Relaxed surfaces of Sb2Te (P-3m1)

Miller indices refer to the conventional cell with roughly a = 4.3 Å, c = 18.3 Å. A slab's termination, or an adsorbate's site, needn't be the most stable one. Unless it was free, the lattice is the bulk crystal's, which may come from another functional.

A (0001) slab with O added as an adsorbate (1 O, 18 Sb and 9 Te atoms), relaxed in RPBE with the first 21 atoms held:
28
Lattice="0 7.4633 0 -6.4634 3.7317 0 0 0 29.859" pbc="T T F"
Sb -2.154 1.244 2.326
Sb -4.309 4.976 2.326
Sb 0 4.976 2.326
Sb 0 0 3.91
Sb -2.154 3.732 3.91
Sb -4.309 7.463 3.91
Te -4.309 2.488 9.919
Te 0 2.488 9.919
Te -2.154 6.219 9.919
Sb -2.154 1.244 11.646
Sb -4.309 4.976 11.646
Sb 0 4.976 11.646
Te 0 0 13.679
Te -2.154 3.732 13.679
Te -4.309 7.463 13.679
Sb -4.309 2.488 15.713
Sb 0 2.488 15.713
Sb -2.154 6.219 15.713
Te -2.154 1.244 17.44
Te -4.309 4.976 17.44
Te 0 4.976 17.44
Sb -2.153 2.809 23.623
Sb -4.292 6.545 23.623
Sb -6.45 10.259 24.071
Sb -2.3 5.183 25.288
Sb -4.141 8.914 25.294
Sb -6.454 6.05 25.569
O -6.448 4.046 25.659

A (0001) slab (18 Sb and 9 Te atoms), relaxed in RPBE with the first 21 atoms held:
27
Lattice="0 7.4633 0 -6.4634 3.7317 0 0 0 29.859" pbc="T T F"
Sb -2.154 1.244 2.326
Sb -4.309 4.976 2.326
Sb 0 4.976 2.326
Sb 0 0 3.91
Sb -2.154 3.732 3.91
Sb -4.309 7.463 3.91
Te -4.309 2.488 9.919
Te 0 2.488 9.919
Te -2.154 6.219 9.919
Sb -2.154 1.244 11.646
Sb -4.309 4.976 11.646
Sb 0 4.976 11.646
Te 0 0 13.679
Te -2.154 3.732 13.679
Te -4.309 7.463 13.679
Sb -4.309 2.488 15.713
Sb 0 2.488 15.713
Sb -2.154 6.219 15.713
Te -2.154 1.244 17.44
Te -4.309 4.976 17.44
Te 0 4.976 17.44
Sb -2.141 2.893 23.811
Sb -4.301 6.624 23.811
Sb -6.452 10.357 23.815
Sb -6.453 5.382 25.401
Sb -2.146 5.38 25.397
Sb -4.296 9.111 25.397

A (0001) slab with CO added as an adsorbate (1 C, 1 O, 18 Sb and 9 Te atoms), relaxed in RPBE with the first 21 atoms held:
29
Lattice="0 7.4633 0 -6.4634 3.7317 0 0 0 29.859" pbc="T T F"
Te -4.309 2.488 3.004
Te 0 2.488 3.004
Te -2.154 6.219 3.004
Sb -2.154 1.244 4.731
Sb -4.309 4.976 4.731
Sb 0 4.976 4.731
Te 0 0 6.765
Te -2.154 3.732 6.765
Te -4.309 7.463 6.765
Sb -4.309 2.488 8.799
Sb 0 2.488 8.799
Sb -2.154 6.219 8.799
Te -2.154 1.244 10.526
Te -4.309 4.976 10.526
Te 0 4.976 10.526
Sb -2.154 1.244 25.271
Sb -4.309 4.976 25.271
Sb 0 4.976 25.271
Sb 0 0 26.855
Sb -2.154 3.732 26.855
Sb -4.309 7.463 26.855
C -4.62 10.121 14.652
O -3.589 2.186 14.759
Sb -0.165 0.238 18.97
Sb -2.317 3.971 18.973
Sb -4.474 7.698 18.974
Sb -4.473 2.726 20.554
Sb -0.165 2.724 20.557
Sb -2.317 6.458 20.557

A (0001) slab with CO added as an adsorbate (1 C, 1 O, 18 Sb and 9 Te atoms), relaxed in RPBE with the first 21 atoms held:
29
Lattice="0 7.4633 0 -6.4634 3.7317 0 0 0 29.859" pbc="T T F"
Sb -2.154 1.244 10.865
Sb -4.309 4.976 10.865
Sb 0 4.976 10.865
Sb 0 0 12.449
Sb -2.154 3.732 12.449
Sb -4.309 7.463 12.449
Te -4.309 2.488 18.457
Te 0 2.488 18.457
Te -2.154 6.219 18.457
Sb -2.154 1.244 20.184
Sb -4.309 4.976 20.184
Sb 0 4.976 20.184
Te 0 0 22.218
Te -2.154 3.732 22.218
Te -4.309 7.463 22.218
Sb -4.309 2.488 24.252
Sb 0 2.488 24.252
Sb -2.154 6.219 24.252
Te -2.154 1.244 25.979
Te -4.309 4.976 25.979
Te 0 4.976 25.979
Sb -2.227 3.839 3.88
Sb -4.317 7.458 3.88
Sb -0.022 0.059 4.283
Sb -4.174 2.439 5.505
Sb -0.04 2.738 5.504
Sb -3.13 5.731 5.914
C -1.15 6.872 6.224
O -0.761 7.098 7.333

A (0001) slab with C added as an adsorbate (1 C, 18 Sb and 9 Te atoms), relaxed in RPBE with the first 21 atoms held:
28
Lattice="0 7.4633 0 -6.4634 3.7317 0 0 0 29.859" pbc="T T F"
Sb -2.154 1.244 2.326
Sb -4.309 4.976 2.326
Sb 0 4.976 2.326
Sb 0 0 3.91
Sb -2.154 3.732 3.91
Sb -4.309 7.463 3.91
Te -4.309 2.488 9.919
Te 0 2.488 9.919
Te -2.154 6.219 9.919
Sb -2.154 1.244 11.646
Sb -4.309 4.976 11.646
Sb 0 4.976 11.646
Te 0 0 13.679
Te -2.154 3.732 13.679
Te -4.309 7.463 13.679
Sb -4.309 2.488 15.713
Sb 0 2.488 15.713
Sb -2.154 6.219 15.713
Te -2.154 1.244 17.44
Te -4.309 4.976 17.44
Te 0 4.976 17.44
Sb -3.438 7.895 23.341
Sb -5.852 6.256 23.476
Sb -2.819 4.21 23.733
C -0.646 4.083 23.76
Sb -0.042 6.196 23.75
Sb -4.164 9.724 25.439
Sb -2.319 6.421 25.52

A (0001) slab with C added as an adsorbate (1 C, 18 Sb and 9 Te atoms), relaxed in RPBE with the first 21 atoms held:
28
Lattice="0 7.4633 0 -6.4634 3.7317 0 0 0 29.859" pbc="T T F"
Sb -2.154 1.244 2.326
Sb -4.309 4.976 2.326
Sb 0 4.976 2.326
Sb 0 0 3.91
Sb -2.154 3.732 3.91
Sb -4.309 7.463 3.91
Te -4.309 2.488 9.919
Te 0 2.488 9.919
Te -2.154 6.219 9.919
Sb -2.154 1.244 11.646
Sb -4.309 4.976 11.646
Sb 0 4.976 11.646
Te 0 0 13.679
Te -2.154 3.732 13.679
Te -4.309 7.463 13.679
Sb -4.309 2.488 15.713
Sb 0 2.488 15.713
Sb -2.154 6.219 15.713
Te -2.154 1.244 17.44
Te -4.309 4.976 17.44
Te 0 4.976 17.44
Sb -0.87 7.761 23.422
Sb -5.426 8.174 23.767
Sb -2.83 3.834 24.053
C -6.411 9.937 24.671
Sb -0.56 2.525 25.295
Sb -1.969 6.182 25.573
Sb -4.605 9.906 25.923

A (0001) slab (18 Sb and 9 Te atoms), relaxed in RPBE with the first 21 atoms held:
27
Lattice="0 7.4633 0 -6.4634 3.7317 0 0 0 29.859" pbc="T T F"
Sb -2.154 1.244 11.076
Sb -4.309 4.976 11.076
Sb 0 4.976 11.076
Sb 0 0 12.66
Sb -2.154 3.732 12.66
Sb -4.309 7.463 12.66
Te -4.309 2.488 18.668
Te 0 2.488 18.668
Te -2.154 6.219 18.668
Sb -2.154 1.244 20.396
Sb -4.309 4.976 20.396
Sb 0 4.976 20.396
Te 0 0 22.429
Te -2.154 3.732 22.429
Te -4.309 7.463 22.429
Sb -4.309 2.488 24.463
Sb 0 2.488 24.463
Sb -2.154 6.219 24.463
Te -2.154 1.244 26.19
Te -4.309 4.976 26.19
Te 0 4.976 26.19
Sb -3.812 4.669 3.669
Sb -6.376 9.11 3.67
Sb -2.967 8.117 4.24
Sb -5.344 6.745 5.052
Sb -4.503 2.708 5.646
Sb -1.956 5.759 5.645

A (0001) slab with H added as an adsorbate (1 H, 18 Sb and 9 Te atoms, net moment 0.5 μB), relaxed in RPBE with the first 21 atoms held:
28
Lattice="0 7.4633 0 -6.4634 3.7317 0 0 0 29.859" pbc="T T F"
Te -4.309 2.488 3.004
Te 0 2.488 3.004
Te -2.154 6.219 3.004
Sb -2.154 1.244 4.731
Sb -4.309 4.976 4.731
Sb 0 4.976 4.731
Te 0 0 6.765
Te -2.154 3.732 6.765
Te -4.309 7.463 6.765
Sb -4.309 2.488 8.799
Sb 0 2.488 8.799
Sb -2.154 6.219 8.799
Te -2.154 1.244 10.526
Te -4.309 4.976 10.526
Te 0 4.976 10.526
Sb -2.154 1.244 25.271
Sb -4.309 4.976 25.271
Sb 0 4.976 25.271
Sb 0 0 26.855
Sb -2.154 3.732 26.855
Sb -4.309 7.463 26.855
Sb -2.171 3.797 16.421
Sb -4.316 7.52 16.418
Sb -0.017 0.057 17.975
Sb -3.823 2.257 18.241
Sb -0.012 3.126 18.237
Sb -2.675 5.987 18.256
H -0.001 0.069 19.7

A (0001) slab with H added as an adsorbate (1 H, 18 Sb and 9 Te atoms), relaxed in RPBE with the first 21 atoms held:
28
Lattice="0 7.4633 0 -6.4634 3.7317 0 0 0 29.859" pbc="T T F"
Sb -2.154 1.244 11.69
Sb -4.309 4.976 11.69
Sb 0 4.976 11.69
Sb 0 0 13.274
Sb -2.154 3.732 13.274
Sb -4.309 7.463 13.274
Te -4.309 2.488 19.283
Te 0 2.488 19.283
Te -2.154 6.219 19.283
Sb -2.154 1.244 21.01
Sb -4.309 4.976 21.01
Sb 0 4.976 21.01
Te 0 0 23.044
Te -2.154 3.732 23.044
Te -4.309 7.463 23.044
Sb -4.309 2.488 25.077
Sb 0 2.488 25.077
Sb -2.154 6.219 25.077
Te -2.154 1.244 26.804
Te -4.309 4.976 26.804
Te 0 4.976 26.804
H -2.317 2.555 3.055
Sb -2.358 3.846 4.226
Sb -4.439 7.606 4.362
Sb -0.376 7.659 4.503
Sb -4.392 2.59 5.892
Sb -0.266 2.708 5.911
Sb -2.466 7.414 6.444

A (0001) slab with H added as an adsorbate (1 H, 18 Sb and 9 Te atoms), relaxed in RPBE with the first 21 atoms held:
28
Lattice="0 7.4633 0 -6.4634 3.7317 0 0 0 29.859" pbc="T T F"
Sb -2.154 1.244 2.326
Sb -4.309 4.976 2.326
Sb 0 4.976 2.326
Sb 0 0 3.91
Sb -2.154 3.732 3.91
Sb -4.309 7.463 3.91
Te -4.309 2.488 9.919
Te 0 2.488 9.919
Te -2.154 6.219 9.919
Sb -2.154 1.244 11.646
Sb -4.309 4.976 11.646
Sb 0 4.976 11.646
Te 0 0 13.679
Te -2.154 3.732 13.679
Te -4.309 7.463 13.679
Sb -4.309 2.488 15.713
Sb 0 2.488 15.713
Sb -2.154 6.219 15.713
Te -2.154 1.244 17.44
Te -4.309 4.976 17.44
Te 0 4.976 17.44
H -2.582 2.34 22.289
Sb -2.536 3.639 23.45
Sb -0.457 7.383 23.595
Sb -4.503 7.456 23.758
Sb -0.512 2.37 25.116
Sb -4.625 9.977 25.144
Sb -2.411 7.203 25.694

A (0001) slab (6 Sb and 3 Te atoms), relaxed in r2SCAN+D4 with the first 3 atoms held:
9
Lattice="4.3089 0 0 -2.1545 3.7317 0 0 0 29.5916" pbc="T T F"
Sb 0 0 12.538
Te 0 2.488 15.151
Sb 2.154 1.244 16.842
Sb 0 0 7.153
Sb 0 2.488 8.669
Sb 2.154 1.244 11.025
Te 0 0 18.79
Sb 0 2.488 20.778
Te 2.154 1.244 22.44

A (01-11) slab (18 Sb and 9 Te atoms), relaxed in r2SCAN+D4 with the first 11 atoms held:
27
Lattice="4.3089 0 0 -2.1545 18.3098 0 0 0 24.9699" pbc="T T F"
Te 0 4.081 10.523
Te 0 14.99 10.793
Sb 2.154 6.893 11.208
Sb 2.154 16.899 11.666
Sb 0 8.632 12.117
Te 2.154 0.761 12.485
Sb 2.154 11.199 12.853
Sb 0 2.932 13.303
Sb 0 12.938 13.762
Te 2.154 4.841 14.177
Te 2.154 15.75 14.447
Te 2.154 14.131 7.111
Sb 0 5.475 7.996
Sb 0 15.805 7.998
Sb 2.154 7.383 8.4
Te 2.154 18.257 9.076
Sb 0 10.145 9.43
Sb 2.154 2.045 9.677
Sb 2.154 11.941 9.961
Sb 0 7.89 15.009
Sb 0 17.785 15.293
Sb 2.154 9.686 15.54
Te 0 1.574 15.894
Sb 0 12.447 16.57
Sb 2.154 4.026 16.971
Sb 2.154 14.356 16.974
Te 0 5.7 17.859

A (01-15) slab (24 Sb and 12 Te atoms), relaxed in r2SCAN+D4:
36
Lattice="4.3089 0 0 -2.1545 25.8738 0 0 0 23.8532" pbc="T T F"
Te -0.001 4.181 7.267
Sb 2.154 15.94 7.554
Sb 2.152 2.102 7.67
Sb -0.001 14.103 7.909
Te 2.154 25.722 8.179
Sb -0.001 23.219 8.592
Sb 2.154 11.443 8.813
Te 2.153 21.343 8.925
Sb -0.001 9.609 9.329
Te 2.154 6.99 9.572
Sb -0.001 5.055 10.006
Sb 0 18.752 9.971
Sb 2.154 16.897 10.337
Te 2.154 2.613 10.54
Sb -0.002 0.363 11.015
Sb 0 14.369 11.015
Sb 2.154 12.467 11.5
Te -0.001 24.096 11.514
Te 0.001 9.85 12.339
Sb 2.155 21.48 12.353
Sb 2.157 7.71 12.839
Sb 0 19.578 12.838
Te 0.001 5.46 13.314
Sb 2.155 17.05 13.517
Sb 2.156 3.018 13.848
Sb 0 15.195 13.883
Te 0 1.083 14.281
Sb 0.001 24.337 14.524
Te 2.156 12.604 14.928
Sb 2.155 22.504 15.041
Sb 0.001 10.728 15.261
Te 2.155 8.225 15.674
Sb 0.001 19.844 15.944
Sb 0.002 5.971 16.183
Sb 2.155 18.006 16.299
Te 2.156 3.892 16.586

A (11-23) slab (36 Sb and 18 Te atoms), relaxed in r2SCAN+D4:
54
Lattice="7.4633 0 0 3.7317 19.0551 0 0 0 26.8899" pbc="T T F"
Te 9.713 13.814 7.054
Sb 4.645 15.12 7.554
Sb 8.875 8.247 8.207
Te 7.42 17.074 8.403
Sb 7.549 4.084 8.522
Sb 2.597 5.517 8.549
Sb 3.481 10.164 8.692
Te 6.044 13.032 8.837
Sb 10.092 18.995 9.143
Te 1.274 1.573 9.424
Sb 8.468 14.651 9.479
Sb 4.945 8.008 9.927
Te 3.682 16.435 10.252
Sb 7.428 9.403 10.394
Sb 3.787 3.731 10.515
Te 2.477 11.812 10.936
Sb 6.44 18.034 10.933
Sb 6.341 5.012 10.985
Sb 4.838 13.427 11.643
Te 5.143 0.492 11.661
Sb 8.679 7.305 11.93
Sb 3.705 8.735 12.412
Sb 7.553 2.898 12.517
Te 7.422 15.561 12.46
Sb 2.526 4.43 12.997
Te 6.163 11.318 13.068
Sb 10.123 17.129 13.091
Sb 8.535 12.943 13.799
Te 5.031 18.754 13.822
Sb 4.937 6.587 13.893
Sb 7.374 8.119 14.373
Te 3.773 14.511 14.43
Sb 3.758 2.281 14.478
Sb 6.248 3.711 14.96
Te 2.32 10.525 15.229
Sb 6.357 16.645 15.247
Sb 8.585 6.004 15.905
Sb 4.755 12.038 15.957
Te 8.718 18.259 15.954
Sb 3.677 7.285 16.375
Sb 7.498 1.613 16.496
Te 7.513 13.637 16.638
Sb 2.519 3.008 16.963
Sb 10.19 15.42 17.411
Te 6.189 9.444 17.466
Sb 8.567 11.077 17.747
Te 5.151 17.039 18.053
Sb 3.982 0.852 18.198
Sb 4.866 5.499 18.34
Sb 7.378 6.933 18.368
Te 3.775 12.998 18.487
Sb 6.052 2.77 18.683
Sb 6.55 14.951 19.336
Te 8.945 16.257 19.836

A (11-23) slab (36 Sb and 18 Te atoms), relaxed in r2SCAN+D4:
54
Lattice="7.4633 0 0 3.7317 19.0551 0 0 0 26.8899" pbc="T T F"
Te 9.733 13.784 7.08
Sb 4.668 15.093 7.646
Sb 8.864 8.287 8.235
Te 7.43 17.031 8.399
Sb 7.557 4.124 8.52
Sb 2.601 5.567 8.555
Sb 3.477 10.199 8.72
Te 6.068 12.986 8.896
Sb 10.098 19.019 9.109
Te 1.263 1.594 9.395
Sb 8.498 14.617 9.495
Sb 4.938 8.041 9.95
Te 3.697 16.368 10.292
Sb 7.426 9.429 10.439
Sb 3.786 3.761 10.5
Sb 6.432 18.006 10.91
Sb 6.343 5.029 10.985
Te 2.481 11.84 10.98
Te 5.152 0.498 11.6
Sb 4.852 13.514 11.685
Sb 8.666 7.312 11.948
Sb 3.695 8.739 12.436
Sb 7.555 2.893 12.494
Te 7.41 15.543 12.461
Sb 2.53 4.43 12.989
Te 6.155 11.314 13.108
Sb 10.142 17.181 13.119
Sb 8.517 12.891 13.771
Te 5.04 18.758 13.782
Sb 4.934 6.586 13.901
Sb 7.372 8.123 14.396
Te 3.785 14.529 14.429
Sb 3.769 2.277 14.454
Sb 6.26 3.704 14.942
Sb 6.343 16.558 15.205
Te 2.311 10.519 15.289
Sb 8.583 5.987 15.905
Te 8.714 18.232 15.91
Sb 4.763 12.066 15.98
Sb 3.677 7.256 16.39
Sb 7.5 1.588 16.451
Te 7.498 13.703 16.598
Sb 2.525 2.975 16.94
Sb 10.16 15.455 17.395
Te 6.201 9.423 17.495
Sb 8.56 11.052 17.781
Te 5.127 17.086 17.994
Sb 3.986 0.818 18.17
Sb 4.862 5.45 18.335
Sb 7.37 6.893 18.37
Te 3.765 13.04 18.491
Sb 6.062 2.73 18.655
Sb 6.527 14.978 19.244
Te 8.926 16.288 19.81

A (01-16) slab (60 Sb and 30 Te atoms), relaxed in r2SCAN+D4:
90
Lattice="8.6179 0 0 0 28.6815 0 0 0 25.9411" pbc="T T F"
Te 8.612 28.628 7.322
Sb 4.333 18.907 7.577
Sb 8.593 18.906 7.595
Sb 6.464 17.064 8.085
Sb 6.503 26.428 8.14
Sb 2.082 26.459 8.125
Sb 2.156 17.081 8.152
Te 2.138 7.069 8.299
Te 6.476 7.07 8.297
Te 8.616 24.49 8.354
Sb 4.303 5.212 8.685
Sb 0.009 5.04 8.803
Te 4.301 24.416 8.889
Sb 4.312 14.3 9.128
Sb 8.613 14.299 9.126
Te 2.178 2.837 9.626
Te 6.434 2.834 9.626
Sb 2.127 21.791 9.685
Sb 6.49 21.828 9.673
Sb 4.309 0.447 9.861
Sb 6.463 12.516 9.911
Sb 8.615 0.796 9.983
Sb 2.154 12.534 9.982
Sb 4.334 20.009 10.243
Te 0.002 9.916 10.3
Te 4.305 9.919 10.312
Sb 8.593 19.968 10.282
Te 2.144 27.367 10.791
Te 6.467 27.361 10.796
Sb 2.157 17.473 11.005
Sb 2.149 8.082 11.111
Sb 6.467 8.093 11.077
Sb 6.465 17.515 11.074
Sb 0.005 15.652 11.622
Sb 4.308 15.652 11.624
Te 4.308 5.747 11.682
Te 8.616 5.745 11.701
Sb 4.301 24.755 11.765
Sb 0.005 24.775 11.927
Sb 2.138 22.875 12.353
Sb 6.478 22.897 12.358
Sb 2.178 3.591 12.471
Sb 6.436 3.58 12.466
Te 6.465 13.001 12.75
Te 2.157 13.083 12.861
Te 4.307 1.482 13.08
Te 8.617 1.564 13.191
Sb 0.028 10.986 13.475
Sb 4.285 10.975 13.47
Sb 8.603 20.35 13.583
Sb 4.326 20.372 13.588
Sb 6.458 18.471 14.014
Te 6.465 8.82 14.24
Sb 2.163 18.492 14.176
Te 2.155 8.819 14.26
Sb 2.155 27.595 14.317
Sb 6.458 27.595 14.319
Sb 4.315 6.484 14.83
Sb 8.615 6.473 14.864
Sb 8.616 25.732 14.867
Sb 4.306 25.773 14.936
Te 8.615 15.886 15.145
Te 4.319 15.88 15.151
Te 2.159 4.647 15.629
Te 6.461 4.649 15.641
Sb 2.129 23.238 15.698
Sb 6.488 23.279 15.659
Sb 0.001 2.05 16.03
Sb 4.309 2.032 15.959
Sb 6.466 13.77 15.958
Sb 2.155 14.118 16.08
Te 0.029 11.731 16.315
Te 4.285 11.728 16.316
Sb 8.591 21.419 16.268
Sb 4.336 21.456 16.256
Sb 2.151 0.265 16.813
Sb 6.468 0.267 16.815
Sb 6.454 9.526 17.138
Te 2.162 18.831 17.052
Sb 2.161 9.353 17.256
Te 4.326 7.496 17.642
Te 8.605 7.495 17.644
Te 6.465 18.757 17.587
Sb 4.382 16.787 17.816
Sb 8.578 16.819 17.801
Sb 4.307 26.166 17.789
Sb -0.001 26.183 17.856
Sb 6.488 24.34 18.346
Sb 2.13 24.34 18.364
Te 6.469 14.618 18.619

A (02-23) slab (36 Sb and 18 Te atoms), relaxed in r2SCAN+D4 with the first 21 atoms held:
54
Lattice="4.3089 0 0 -2.1545 37.5582 0 0 0 26.3389" pbc="T T F"
Te 0 34.445 11.282
Sb 0 8.91 11.437
Sb 2.154 21.576 11.391
Sb 2.154 11.537 11.92
Sb 2.154 36.43 11.966
Te 0 23.561 12.075
Sb 2.154 26.427 12.483
Te 2.154 1.112 12.569
Sb 0 13.356 12.655
Te 2.154 16.222 13.063
Sb 0 3.353 13.172
Sb 0 28.246 13.218
Sb 0 18.207 13.747
Sb 2.154 30.872 13.701
Te 2.154 5.338 13.856
Sb 0 8.204 14.264
Te 2.154 20.448 14.35
Sb 0 32.691 14.436
Te 2.154 35.557 14.844
Sb 2.154 10.023 14.999
Sb 0 22.688 14.954
Sb 0 5.483 7.495
Te 2.154 33.222 7.71
Sb 2.154 7.388 7.924
Sb 0 34.987 8.416
Sb 0 10.174 8.694
Sb 2.154 12.023 9.036
Te 2.154 37.49 9.261
Sb 0 24.691 9.393
Sb 2.154 2.112 9.591
Te 0 15.092 9.561
Sb 2.154 26.618 9.621
Te 0 4.234 10.043
Sb 2.154 16.927 10.097
Sb 0 29.473 10.431
Sb 2.154 7.067 10.773
Sb 2.154 31.333 10.752
Te 0 19.353 10.97
Sb 2.154 0.104 15.47
Sb 0 13.014 15.478
Te 2.154 24.775 15.53
Te 0 2.277 15.842
Sb 2.154 14.888 15.874
Sb 0 27.767 16.196
Sb 2.154 29.623 16.548
Sb 2.154 4.85 16.717
Te 0 17.494 16.718
Sb 2.154 19.483 17.22
Te 0 6.658 17.326
Sb 0 32.465 17.28
Sb 2.154 34.405 17.497
Te 0 21.772 17.661
Sb 2.154 24.246 18.38
Te 0 26.074 19.049

A (02-23) slab (36 Sb and 18 Te atoms), relaxed in r2SCAN+D4 with the first 24 atoms held:
54
Lattice="4.3089 0 0 -2.1545 37.5582 0 0 0 25.7585" pbc="T T F"
Te 0 15.11 10.702
Sb 2.154 2.241 10.811
Sb 2.154 27.133 10.857
Sb 0 29.76 11.34
Sb 2.154 17.094 11.385
Te 0 4.226 11.494
Sb 2.154 7.092 11.903
Te 0 19.335 11.989
Sb 2.154 31.579 12.075
Te 0 34.445 12.483
Sb 0 8.91 12.638
Sb 2.154 21.576 12.592
Sb 2.154 11.537 13.121
Sb 2.154 36.43 13.166
Te 0 23.561 13.275
Sb 2.154 26.427 13.684
Te 2.154 1.112 13.77
Sb 0 13.356 13.856
Te 2.154 16.222 14.264
Sb 0 3.353 14.373
Sb 0 28.246 14.419
Sb 0 18.207 14.947
Sb 2.154 30.872 14.902
Te 2.154 5.338 15.056
Te 2.154 13.817 7.22
Sb 0 15.644 7.862
Sb 2.154 28.198 8.107
Sb 0 30.076 8.474
Te 2.154 18.117 8.695
Sb 0 5.366 8.817
Sb 2.154 7.297 9.053
Sb 0 20.387 9.152
Te 2.154 33.187 9.236
Sb 0 35.14 9.628
Te 2.154 22.396 9.699
Sb 0 10.16 9.823
Sb 2.154 12.021 10.156
Te 0 0.013 10.335
Sb 0 25.279 10.318
Te 2.154 20.435 15.424
Sb 0 32.727 15.44
Sb 0 8.427 15.602
Sb 2.154 10.288 15.936
Sb 0 22.865 16.13
Te 2.154 35.609 16.06
Te 2.154 24.819 16.522
Sb 2.154 0.061 16.607
Sb 0 13.151 16.705
Sb 2.154 15.081 16.942
Te 0 2.33 17.063
Sb 0 27.929 17.284
Sb 2.154 29.807 17.652
Sb 2.154 4.803 17.896
Te 0 6.63 18.539

A (01-12) slab (18 Sb and 9 Te atoms), relaxed in r2SCAN+D4 with the first 11 atoms held:
27
Lattice="4.3089 0 0 0 19.4171 0 0 0 24.4713" pbc="T T F"
Sb 2.154 12.2 10.441
Te 0 15.091 10.585
Sb 2.154 17.13 11.083
Te 0 0 11.479
Sb 2.154 2.287 11.874
Te 0 4.326 12.372
Sb 2.154 7.217 12.516
Sb 0 9.096 13.081
Sb 2.154 11.756 13.321
Sb 0 13.634 13.886
Te 2.154 16.525 14.03
Te 2.154 13.428 7.283
Sb 0 15.314 7.708
Te 2.154 17.861 8.288
Sb 0 0.689 8.5
Te 2.154 2.727 8.921
Sb 0 5.425 9.466
Sb 2.154 7.326 9.671
Sb 0 10.318 10.112
Sb 0 18.736 14.5
Te 2.154 1.458 14.818
Sb 0 3.984 15.409
Te 2.154 5.849 15.77
Sb 0 8.943 16.051
Sb 2.154 10.8 16.211
Sb 0 13.726 16.734
Sb 2.154 15.671 16.785

A (01-15) slab (48 Sb and 24 Te atoms), relaxed in r2SCAN+D4:
72
Lattice="8.6179 0 0 -2.1545 25.8738 0 0 0 24.6212" pbc="T T F"
Te 0.004 0.045 7.313
Te 6.461 21.557 7.757
Sb -0.002 23.42 7.787
Sb 4.297 23.408 7.79
Sb 2.133 11.453 7.908
Sb 6.484 11.453 7.911
Te 2.154 21.405 8.032
Sb 0 9.55 8.404
Sb 4.309 9.583 8.391
Te 2.137 6.724 8.721
Te 6.479 6.725 8.722
Sb 0 4.839 9.247
Sb 4.308 4.863 9.297
Sb 0.007 18.914 9.251
Sb 4.301 18.914 9.259
Sb 2.154 17.056 9.439
Sb 6.463 17.053 9.443
Sb -0.001 0.306 10.009
Sb 4.308 0.264 10.047
Te 2.183 2.546 9.99
Te 6.434 2.543 9.989
Sb -0.005 14.343 10.11
Sb 4.313 14.329 10.125
Sb 2.142 12.463 10.569
Sb 6.475 12.457 10.574
Te 0.021 24.091 10.558
Te 4.286 24.092 10.558
Te 4.307 9.73 11.238
Te 0.002 9.826 11.363
Sb 2.154 21.536 11.738
Sb 6.466 21.526 11.746
Sb 2.122 7.697 11.769
Sb 6.496 7.701 11.768
Sb 0.005 19.618 12.159
Sb 4.306 19.625 12.165
Te -0.001 5.36 12.302
Te 4.31 5.404 12.319
Sb 2.149 17.02 12.462
Sb 6.467 17.012 12.456
Sb 2.187 3.067 12.852
Sb 6.431 3.063 12.853
Sb 0.001 15.102 12.883
Sb 4.307 15.112 12.875
Te 4.307 0.938 13.258
Te 0.002 1.034 13.383
Sb 4.297 24.18 14.048
Te 2.133 12.547 14.064
Te 6.486 12.546 14.063
Sb 0.013 24.174 14.053
Sb 2.16 22.294 14.512
Sb 6.459 22.309 14.496
Te 2.126 8.218 14.632
Te 6.493 8.221 14.633
Sb 0.001 10.5 14.574
Sb 4.31 10.458 14.612
Sb 0 19.582 15.182
Sb 4.309 19.585 15.178
Sb 0.001 5.901 15.324
Sb 4.309 5.925 15.374
Sb 2.147 17.724 15.371
Sb 6.471 17.724 15.363
Te 2.171 4.04 15.9
Te 6.447 4.039 15.899
Sb 0 1.181 16.23
Sb 4.309 1.214 16.217
Te 0.001 15.233 16.589
Sb 0.021 25.185 16.713
Sb 4.288 25.185 16.711
Sb 2.156 13.218 16.835
Sb 6.475 13.23 16.832
Te 4.311 15.081 16.864
Te 4.305 10.719 17.308

A (01-14) slab (48 Sb and 24 Te atoms), relaxed in r2SCAN+D4 with the first 26 atoms held:
72
Lattice="4.3089 0 0 0 46.653 0 0 0 25.7505" pbc="T T F"
Sb 0 18.513 11.148
Sb 0 41.839 11.148
Sb 2.154 16.551 11.163
Sb 2.154 39.878 11.163
Sb 2.154 11.977 11.735
Sb 0 13.939 11.72
Sb 2.154 35.304 11.735
Sb 0 37.266 11.72
Te 0 9.173 12.451
Te 0 32.499 12.451
Sb 2.154 7.077 12.577
Sb 2.154 30.404 12.577
Te 0 4.776 12.875
Te 0 28.102 12.875
Sb 2.154 2.474 13.173
Sb 2.154 25.801 13.173
Te 0 0.379 13.299
Te 0 23.705 13.299
Sb 0 18.939 14.031
Sb 2.154 20.901 14.016
Sb 0 42.265 14.031
Sb 2.154 44.227 14.016
Sb 0 14.365 14.602
Sb 2.154 16.327 14.587
Sb 0 37.692 14.602
Sb 2.154 39.653 14.587
Te 0 46.453 7.274
Te 0 18.883 7.679
Sb 2.154 44.105 7.709
Sb 2.154 20.793 7.846
Te 0 42.074 8.025
Sb 2.154 15.86 8.339
Sb 2.154 39.204 8.351
Sb 0 14.005 8.633
Sb 0 37.34 8.734
Sb 2.154 11.158 9.014
Sb 2.154 34.5 9.009
Te 2.154 29.86 9.425
Te 2.154 6.554 9.539
Sb 0 9.268 9.464
Sb 0 32.608 9.546
Sb 0 4.596 9.697
Sb 0 27.923 9.845
Sb 0 0.042 10.001
Sb 0 23.359 10.065
Te 2.154 25.506 10.148
Te 2.154 2.316 10.238
Te 2.154 44.615 10.533
Te 2.154 21.251 10.617
Te 2.154 11.627 15.133
Te 2.154 34.916 15.217
Te 2.154 30.562 15.513
Te 2.154 7.372 15.602
Sb 0 9.519 15.686
Sb 0 32.836 15.749
Sb 0 4.955 15.905
Sb 0 28.282 16.054
Sb 0 0.27 16.204
Te 2.154 26.324 16.211
Te 2.154 3.018 16.326
Sb 0 23.61 16.287
Sb 2.154 21.72 16.737
Sb 2.154 45.031 16.741
Sb 0 42.191 17.016
Sb 0 18.873 17.117
Sb 2.154 17.018 17.411
Sb 2.154 40.327 17.399
Te 0 37.457 17.725
Sb 2.154 12.085 17.904
Sb 2.154 35.426 18.041
Te 0 13.995 18.072
Te 0 33.078 18.477
